Relaxed structures from a DFT study of these cases:
- tricarbonyl(trimethylenemethane)ruthenium adsorbed on a full inhibitor layer of butanal (bound by butanal → C4H7O* + ½ H2; 5.6 per nm²) on bare TiN(100)
- the reaction Ru(tmm)(CO)3 → Ru(tmm)(CO)2* + CO* (Ru(tmm)(CO)3 = tricarbonyl(trimethylenemethane)ruthenium) at a full inhibitor layer of butanal (bound by butanal → C4H7O* + ½ H2; 5.6 per nm²) on bare TiN(100)
- the reaction [C4H7O]* + Ru(tmm)(CO)3 → [C4H7O]Ru(tmm)(CO)2* + CO (Ru(tmm)(CO)3 = tricarbonyl(trimethylenemethane)ruthenium) at a full inhibitor layer of butanal (bound by butanal → C4H7O* + ½ H2; 5.6 per nm²) on bare TiN(100)
- tricarbonyl(trimethylenemethane)ruthenium adsorbed on a full inhibitor layer of butanal (bound by butanal → C4H7O* + ½ H2; 5.6 per nm²), less one molecule per cell, on bare TiN(100)
- the reaction [C4H7O]* + Ru(tmm)(CO)3 → [C4H7O]Ru(tmm)(CO)2* + CO (Ru(tmm)(CO)3 = tricarbonyl(trimethylenemethane)ruthenium) at a full inhibitor layer of butanal (bound by butanal → C4H7O* + ½ H2; 5.6 per nm²), less one molecule per cell, on bare TiN(100)
- the reaction Ru(tmm)(CO)3 → Ru(tmm)(CO)2* + CO* (Ru(tmm)(CO)3 = tricarbonyl(trimethylenemethane)ruthenium) at a full inhibitor layer of butanal (bound by butanal → C4H7O* + ½ H2; 5.6 per nm²), less one molecule per cell, on bare TiN(100)

They can include metastable forms and reference structures, such as a clean host or a free molecule. Learned potentials proposed many of the starting structures, and made any amorphous part.

A slab (C43H69N80O12RuTi80), relaxed in r2SCAN+rVV10 with the first 80 atoms held:
285
Lattice="13.3585 0 0 0 13.3585 0 0 0 32.5" pbc="T T F"
N 0 0 6
N 6.679 0 6
Ti 4.676 0.668 6
Ti 11.355 0.668 6
N 2.672 1.336 6
N 9.351 1.336 6
Ti 0.668 2.004 6
Ti 7.347 2.004 6
N 5.343 2.672 6
N 12.023 2.672 6
Ti 3.34 3.34 6
Ti 10.019 3.34 6
N 1.336 4.008 6
N 8.015 4.008 6
Ti 6.011 4.676 6
Ti 12.691 4.676 6
N 4.008 5.343 6
N 10.687 5.343 6
Ti 2.004 6.011 6
Ti 8.683 6.011 6
N 0 6.679 6
N 6.679 6.679 6
Ti 4.676 7.347 6
Ti 11.355 7.347 6
N 2.672 8.015 6
N 9.351 8.015 6
Ti 0.668 8.683 6
Ti 7.347 8.683 6
N 5.343 9.351 6
N 12.023 9.351 6
Ti 3.34 10.019 6
Ti 10.019 10.019 6
N 1.336 10.687 6
N 8.015 10.687 6
Ti 6.011 11.355 6
Ti 12.691 11.355 6
N 4.008 12.023 6
N 10.687 12.023 6
Ti 2.004 12.691 6
Ti 8.683 12.691 6
Ti 0 0 8.112
Ti 6.679 0 8.112
N 4.676 0.668 8.112
N 11.355 0.668 8.112
Ti 2.672 1.336 8.112
Ti 9.351 1.336 8.112
N 0.668 2.004 8.112
N 7.347 2.004 8.112
Ti 5.343 2.672 8.112
Ti 12.023 2.672 8.112
N 3.34 3.34 8.112
N 10.019 3.34 8.112
Ti 1.336 4.008 8.112
Ti 8.015 4.008 8.112
N 6.011 4.676 8.112
N 12.691 4.676 8.112
Ti 4.008 5.343 8.112
Ti 10.687 5.343 8.112
N 2.004 6.011 8.112
N 8.683 6.011 8.112
Ti 0 6.679 8.112
Ti 6.679 6.679 8.112
N 4.676 7.347 8.112
N 11.355 7.347 8.112
Ti 2.672 8.015 8.112
Ti 9.351 8.015 8.112
N 0.668 8.683 8.112
N 7.347 8.683 8.112
Ti 5.343 9.351 8.112
Ti 12.023 9.351 8.112
N 3.34 10.019 8.112
N 10.019 10.019 8.112
Ti 1.336 10.687 8.112
Ti 8.015 10.687 8.112
N 6.011 11.355 8.112
N 12.691 11.355 8.112
Ti 4.008 12.023 8.112
Ti 10.687 12.023 8.112
N 2.004 12.691 8.112
N 8.683 12.691 8.112
Ti 4.666 0.641 10.219
Ti 11.374 0.665 10.221
N 2.675 1.34 10.228
N 9.355 1.331 10.242
Ti 0.662 1.972 10.212
Ti 7.352 2.028 10.214
N 5.344 2.665 10.218
N 12.021 2.675 10.228
Ti 3.362 3.365 10.211
Ti 10.002 3.351 10.212
N 1.33 4.009 10.239
Ti 12.666 4.695 10.211
Ti 2.034 6.026 10.23
Ti 8.694 5.997 10.231
N 0.002 6.683 10.25
Ti 4.673 7.332 10.248
Ti 11.338 7.363 10.227
Ti 0.648 8.688 10.233
Ti 7.35 8.698 10.241
Ti 3.368 10.024 10.227
Ti 10.029 10.002 10.226
N 1.339 10.682 10.237
Ti 6.011 11.332 10.213
Ti 12.686 11.364 10.23
N 10.684 12.021 10.235
Ti 1.989 12.689 10.22
Ti 8.681 12.67 10.218
N 6.681 13.356 10.228
N 8.009 4.011 10.273
Ti 6.013 4.681 10.252
N 4.014 5.345 10.276
N 10.687 5.35 10.26
N 6.688 6.681 10.275
N 2.671 8.025 10.263
N 9.344 8.012 10.27
N 5.347 9.338 10.272
N 12.024 9.355 10.27
N 8.02 10.685 10.266
N 4.006 12.021 10.26
N 0 13.355 10.266
Ti 2.661 1.331 12.205
Ti 5.352 2.672 12.249
Ti 12.041 2.665 12.208
Ti 1.337 4.02 12.219
Ti 13.353 6.683 12.239
Ti 1.327 10.7 12.218
Ti 10.696 12.044 12.223
Ti 6.679 13.354 12.198
N 4.675 0.674 12.318
N 11.355 0.677 12.334
Ti 9.333 1.338 12.289
N 0.672 2.015 12.339
N 7.339 1.976 12.286
N 3.322 3.309 12.293
N 10.043 3.333 12.276
N 12.711 4.668 12.32
N 8.683 5.977 12.283
Ti 6.677 6.645 12.339
N 4.676 7.314 12.322
N 11.363 7.356 12.318
Ti 2.677 8.015 12.338
N 7.33 8.702 12.286
N 10.027 10.034 12.312
N 3.328 10.051 12.283
N 6.017 11.367 12.302
N 12.696 11.371 12.321
N 1.996 12.698 12.313
N 8.685 12.702 12.317
N 6.024 4.665 12.372
N 1.982 6.013 12.35
Ti 9.379 8.026 12.445
N 0.671 8.693 12.353
Ti 5.361 9.364 12.436
Ti 8.022 3.977 12.459
Ti 3.98 5.308 12.51
Ti 10.675 5.32 12.5
Ti 8.017 10.707 12.55
Ti 4.011 12.043 12.51
Ti 0.002 0.009 12.612
Ti 12.031 9.362 12.592
O 10.772 5.35 14.33
O 9.079 7.928 14.302
O 5.051 9.263 14.34
O 0.017 0.016 14.426
O 8.243 3.55 14.409
O 3.797 5.118 14.355
O 11.954 9.441 14.41
O 7.945 10.766 14.385
O 4.027 12.183 14.375
O 5.457 2.64 14.496
H 1.937 3.228 14.602
C 9.147 2.641 14.722
H 3.378 7.15 14.716
H 10.003 12.815 14.692
H 10.166 3.026 14.849
C 7.869 7.732 14.804
C 3.836 9.22 14.814
H 7.913 0.928 14.856
C 8.938 1.297 14.863
H 7.928 5.641 14.9
C 2.991 8.151 14.875
H 3.663 0.745 15.012
H 7.316 8.638 15.034
C 7.316 6.523 15.055
H 10.988 0.819 15.192
H 3.46 10.186 15.174
C 10.008 0.354 15.332
C 11.437 5.977 15.303
H 5.179 6.506 15.263
C 3.914 13.086 15.341
H 1.216 9.233 15.402
H 10.224 9.951 15.387
H 6.646 11.967 15.429
C 2.287 3.697 15.524
C 3.231 4.652 15.456
H 11.148 7.017 15.461
H 1.028 7.504 15.46
C 11.283 9.732 15.53
C 7.347 11.131 15.518
C 5.696 2.785 15.595
C 1.732 8.31 15.687
H 1.193 11.49 15.75
H 12.567 4.32 15.85
C 0.101 13.258 15.754
C 6.063 6.389 15.884
C 12.357 5.366 16.059
H 12.97 0.701 16.305
H 6.028 5.359 16.252
H 3.615 5.107 16.372
C 0.723 12.248 16.372
C 4.07 12.824 16.647
H 1.817 2.04 16.734
H 5.827 8.382 16.707
H 8.221 9.678 16.746
C 11.868 9.731 16.734
C 7.546 10.529 16.697
C 1.726 3.131 16.79
H 0.646 3.309 16.834
H 12.926 9.493 16.776
C 9.845 13.226 16.769
H 4.294 11.8 16.938
H 8.843 12.831 16.929
H 10.555 12.421 16.963
H 0.773 5.966 17.054
C 5.948 7.357 17.06
C 13.048 6.03 17.2
H 12.793 7.094 17.182
C 2.056 8.336 17.183
H 4.227 1.461 17.395
H 2.715 9.18 17.408
H 10.02 0.669 17.482
O 11.395 2.699 17.534
C 10.342 3.173 17.528
H 2.581 7.425 17.48
C 9.097 5.689 17.604
C 3.858 0.484 17.727
Ru 8.615 3.869 17.745
O 9.388 6.799 17.692
H 5.073 7.113 17.67
H 6.833 7.324 17.699
H 1.162 8.423 17.805
H 6.409 11.936 17.791
H 2.783 0.624 17.889
H 6.898 1.609 17.853
H 10.102 10.083 17.857
C 0.827 12.078 17.852
H 5.754 3.858 17.986
C 11.18 10.038 18.02
C 6.863 10.957 17.954
H 3.441 3.435 18.093
C 2.366 3.627 18.078
H 0.403 11.103 18.124
H 1.887 11.997 18.121
H 2.218 4.7 18.218
H 6.033 10.271 18.18
H 11.474 11.038 18.37
H 0.59 0.791 18.483
C 7.643 1.996 18.54
H 12.451 13.23 18.478
C 6.552 4.177 18.645
C 12.713 5.459 18.579
H 12.988 4.406 18.657
C 0.163 13.164 18.686
H 11.644 5.537 18.789
H 1.926 3.122 18.94
H 11.198 8.03 18.85
H 5.571 0.09 19.023
H 8.328 1.274 18.963
H 8.615 11.693 19.018
C 4.482 0.122 19.07
H 6.428 5.137 19.131
C 11.511 9.036 19.126
C 7.784 11.001 19.172
C 7.376 3.196 19.256
H 12.588 9.012 19.318
H 13.252 6.007 19.356
H 8.208 10.015 19.375
H 4.135 12.5 19.407
H 4.208 0.855 19.831
H 0.287 12.96 19.751
C 8.568 3.759 19.863
H 11.015 9.308 20.06
H 7.236 11.319 20.061
H 9.305 3.084 20.281
H 8.493 4.724 20.352

A slab (C42H69N80O11RuTi80), relaxed in r2SCAN+rVV10 with the first 80 atoms held:
283
Lattice="13.3585 0 0 0 13.3585 0 0 0 32.5" pbc="T T F"
N 0 0 6
N 6.679 0 6
Ti 4.676 0.668 6
Ti 11.355 0.668 6
N 2.672 1.336 6
N 9.351 1.336 6
Ti 0.668 2.004 6
Ti 7.347 2.004 6
N 5.343 2.672 6
N 12.023 2.672 6
Ti 3.34 3.34 6
Ti 10.019 3.34 6
N 1.336 4.008 6
N 8.015 4.008 6
Ti 6.011 4.676 6
Ti 12.691 4.676 6
N 4.008 5.343 6
N 10.687 5.343 6
Ti 2.004 6.011 6
Ti 8.683 6.011 6
N 0 6.679 6
N 6.679 6.679 6
Ti 4.676 7.347 6
Ti 11.355 7.347 6
N 2.672 8.015 6
N 9.351 8.015 6
Ti 0.668 8.683 6
Ti 7.347 8.683 6
N 5.343 9.351 6
N 12.023 9.351 6
Ti 3.34 10.019 6
Ti 10.019 10.019 6
N 1.336 10.687 6
N 8.015 10.687 6
Ti 6.011 11.355 6
Ti 12.691 11.355 6
N 4.008 12.023 6
N 10.687 12.023 6
Ti 2.004 12.691 6
Ti 8.683 12.691 6
Ti 0 0 8.112
Ti 6.679 0 8.112
N 4.676 0.668 8.112
N 11.355 0.668 8.112
Ti 2.672 1.336 8.112
Ti 9.351 1.336 8.112
N 0.668 2.004 8.112
N 7.347 2.004 8.112
Ti 5.343 2.672 8.112
Ti 12.023 2.672 8.112
N 3.34 3.34 8.112
N 10.019 3.34 8.112
Ti 1.336 4.008 8.112
Ti 8.015 4.008 8.112
N 6.011 4.676 8.112
N 12.691 4.676 8.112
Ti 4.008 5.343 8.112
Ti 10.687 5.343 8.112
N 2.004 6.011 8.112
N 8.683 6.011 8.112
Ti 0 6.679 8.112
Ti 6.679 6.679 8.112
N 4.676 7.347 8.112
N 11.355 7.347 8.112
Ti 2.672 8.015 8.112
Ti 9.351 8.015 8.112
N 0.668 8.683 8.112
N 7.347 8.683 8.112
Ti 5.343 9.351 8.112
Ti 12.023 9.351 8.112
N 3.34 10.019 8.112
N 10.019 10.019 8.112
Ti 1.336 10.687 8.112
Ti 8.015 10.687 8.112
N 6.011 11.355 8.112
N 12.691 11.355 8.112
Ti 4.008 12.023 8.112
Ti 10.687 12.023 8.112
N 2.004 12.691 8.112
N 8.683 12.691 8.112
Ti 4.662 0.631 10.21
Ti 11.369 0.665 10.22
N 2.675 1.341 10.228
N 9.358 1.33 10.231
Ti 0.663 1.972 10.213
Ti 7.368 2.022 10.213
N 5.346 2.667 10.233
N 12.021 2.675 10.228
Ti 10.001 3.348 10.218
Ti 3.35 3.37 10.203
N 1.327 4.009 10.238
Ti 6.017 4.695 10.249
Ti 12.666 4.694 10.212
Ti 2.034 6.025 10.229
Ti 8.694 5.994 10.241
N 0.001 6.684 10.249
Ti 4.674 7.331 10.25
Ti 11.337 7.362 10.226
Ti 0.646 8.688 10.232
Ti 7.346 8.69 10.247
Ti 3.369 10.028 10.227
Ti 10.029 10.004 10.227
N 1.339 10.682 10.236
Ti 6.014 11.333 10.214
Ti 12.687 11.364 10.229
N 10.685 12.02 10.232
Ti 1.99 12.689 10.219
Ti 8.682 12.671 10.214
N 6.68 13.356 10.227
N 8.008 4.009 10.284
N 4.014 5.345 10.276
N 10.687 5.347 10.261
N 6.689 6.681 10.277
N 2.67 8.027 10.263
N 9.343 8.012 10.269
N 5.346 9.338 10.275
N 12.023 9.356 10.269
N 8.019 10.683 10.264
N 4.008 12.021 10.262
N 0.001 13.355 10.264
Ti 6.682 0.003 12.198
Ti 2.664 1.334 12.205
Ti 5.351 2.675 12.213
Ti 12.039 2.665 12.207
Ti 1.336 4.021 12.22
Ti 13.349 6.683 12.237
Ti 1.328 10.701 12.216
Ti 10.698 12.045 12.223
N 4.679 0.687 12.326
N 11.364 0.676 12.318
Ti 9.337 1.331 12.295
N 0.674 2.015 12.338
N 7.331 1.98 12.31
N 3.331 3.306 12.289
N 10.037 3.329 12.29
N 12.71 4.668 12.32
N 1.978 6.015 12.344
N 8.687 5.976 12.284
N 4.673 7.313 12.324
N 11.362 7.355 12.32
Ti 2.669 8.013 12.334
N 7.329 8.707 12.285
N 10.027 10.035 12.312
N 3.325 10.056 12.28
N 6.017 11.368 12.302
N 12.697 11.371 12.32
N 2 12.7 12.307
N 8.685 12.695 12.295
Ti 8.023 3.953 12.444
N 6.019 4.653 12.389
Ti 6.681 6.643 12.358
Ti 9.386 8.028 12.434
N 0.668 8.694 12.352
Ti 5.351 9.365 12.44
Ti 3.979 5.305 12.521
Ti 10.669 5.317 12.509
Ti 8.014 10.711 12.549
Ti 4.013 12.05 12.52
Ti 0.01 0.008 12.61
Ti 12.032 9.365 12.594
O 3.746 5.103 14.344
O 10.763 5.344 14.333
O 9.096 7.935 14.306
O 5.003 9.274 14.338
O 0.054 0.003 14.423
O 11.95 9.444 14.412
O 7.93 10.786 14.384
O 4.037 12.222 14.373
H 10.217 12.695 14.504
H 1.885 3.204 14.567
O 8.282 3.421 14.581
C 9.075 1.145 14.71
C 9.23 2.513 14.726
H 3.305 7.159 14.703
C 7.863 7.754 14.738
H 8.059 0.76 14.773
H 10.25 2.912 14.808
H 7.84 5.654 14.82
C 3.789 9.229 14.819
C 7.248 6.558 14.916
C 2.936 8.165 14.873
H 11.139 0.737 15.016
H 4.172 0.815 15.011
H 5.153 6.933 15.023
H 7.315 8.664 14.97
C 10.182 0.231 15.156
H 3.42 10.194 15.189
C 11.422 5.965 15.315
H 10.215 10.026 15.341
C 4.051 13.133 15.343
C 3.177 4.622 15.437
H 11.177 7.02 15.439
H 1.158 9.245 15.409
H 6.498 11.886 15.369
C 2.233 3.668 15.493
H 0.973 7.514 15.457
C 11.257 9.753 15.515
C 7.258 11.109 15.491
C 5.931 6.497 15.642
C 1.677 8.321 15.687
H 5.674 5.45 15.757
H 1.177 11.47 15.792
C 0.115 13.256 15.753
H 12.448 4.269 15.945
C 12.285 5.33 16.115
H 12.987 0.712 16.288
H 3.557 5.066 16.359
C 0.707 12.244 16.395
H 5.539 3.338 16.479
H 6.798 1.206 16.637
C 3.925 12.844 16.646
C 10.06 13.056 16.577
H 1.798 1.999 16.697
C 11.797 9.708 16.738
C 7.452 10.521 16.678
H 9.121 12.518 16.709
C 1.677 3.087 16.754
H 0.591 3.238 16.789
H 12.839 9.416 16.816
H 8.19 9.726 16.754
H 10.877 12.358 16.764
H 6.052 8.281 16.86
H 3.809 11.799 16.926
C 5.888 7.211 16.991
Ru 8.34 3.607 17.055
H 0.699 5.914 17.124
C 8.83 5.418 17.234
H 12.731 7.059 17.233
C 1.999 8.335 17.184
H 10.111 0.498 17.312
H 4.199 1.472 17.348
C 6.089 3.694 17.345
C 12.972 5.993 17.258
C 10.097 3.052 17.389
H 2.67 9.167 17.416
C 7.33 1.618 17.488
O 9.163 6.475 17.545
H 4.905 7.086 17.456
H 2.508 7.414 17.478
C 3.826 0.514 17.723
O 11.134 2.677 17.732
H 6.644 6.837 17.683
H 6.095 11.785 17.685
H 5.735 4.609 17.803
H 1.106 8.432 17.805
H 10.021 10.208 17.789
C 6.694 10.9 17.905
C 0.768 12.09 17.879
H 2.766 0.678 17.953
H 7.946 0.927 18.047
C 2.294 3.598 18.048
C 11.074 10.02 18.004
C 6.794 2.755 18.144
H 3.373 3.43 18.073
H 0.327 11.122 18.148
H 2.119 4.667 18.187
H 5.98 10.105 18.166
H 1.819 12.003 18.184
H 11.461 10.954 18.435
H 0.537 0.812 18.48
H 12.388 13.266 18.455
C 12.603 5.42 18.627
H 12.852 4.361 18.696
H 10.792 7.978 18.687
C 0.095 13.193 18.685
H 11.532 5.521 18.812
H 5.607 0.109 18.913
H 1.855 3.083 18.905
H 8.312 11.946 18.921
C 4.525 0.152 19.03
C 11.217 8.914 19.049
C 7.705 3.369 19.084
C 7.589 11.151 19.118
H 12.271 8.735 19.283
H 13.138 5.947 19.42
H 8.152 10.252 19.379
H 4.184 12.538 19.398
H 7.407 4.294 19.563
H 8.343 2.725 19.68
H 4.304 0.897 19.798
H 0.196 13 19.754
H 10.714 9.186 19.979
H 6.996 11.438 19.988
